Relaxed surfaces of PrPt (Cmcm)

Miller indices refer to the conventional cell with roughly a = 3.9 Å, b = 10.9 Å, c = 4.6 Å. A slab's termination, or an adsorbate's site, needn't be the most stable one. Unless it was free, the lattice is the bulk crystal's, which may come from another functional.

A (010) slab (4 Pr and 4 Pt atoms), relaxed in RPBE:
8
Lattice="3.9992 0 0 0 4.6331 0 0 0 24.1463" pbc="T T F"
Pr 0 1.158 7.852
Pt 2 3.475 8.377
Pt 2 1.158 10.24
Pr 0 3.475 10.816
Pr 2 1.158 13.33
Pt 0 3.475 13.907
Pt 0 1.158 15.769
Pr 2 3.475 16.294

A (010) slab with C added as an adsorbate (1 C, 8 Pr and 8 Pt atoms), relaxed in RPBE with the first 8 atoms held:
17
Lattice="3.9992 4.6331 0 -3.9992 4.6331 0 0 0 24.1463" pbc="T T F"
Pr 0 1.158 6.602
Pr 0 5.791 6.602
Pt -2 3.475 7.127
Pt 2 3.475 7.127
Pt -2 5.791 8.99
Pt 2 5.791 8.99
Pr 0 3.475 9.566
Pr 0 8.108 9.566
Pr -2 5.791 12.084
Pr 2 5.791 12.091
Pt 0 3.475 12.667
Pt 0 8.108 12.667
Pt -0.106 1.158 14.568
Pt 0.106 5.791 14.568
C 2 5.791 15.087
Pr 2 3.212 15.154
Pr -2 3.738 15.154

A (010) slab with C added as an adsorbate (1 C, 8 Pr and 8 Pt atoms), relaxed in RPBE with the first 8 atoms held:
17
Lattice="3.9992 4.6331 0 -3.9992 4.6331 0 0 0 24.1463" pbc="T T F"
Pr 0 1.158 6.602
Pr 0 5.791 6.602
Pt -2 3.475 7.127
Pt 2 3.475 7.127
Pt -2 5.791 8.99
Pt 2 5.791 8.99
Pr 0 3.475 9.566
Pr 0 8.108 9.566
Pr -1.995 5.826 12.071
Pr 1.995 5.826 12.071
Pt 0 3.486 12.634
Pt 0 8.15 12.661
Pt 0 1.312 14.427
Pt 0 5.727 14.394
Pr -2.068 3.41 15.222
Pr 2.068 3.41 15.222
C 0 0.152 15.933
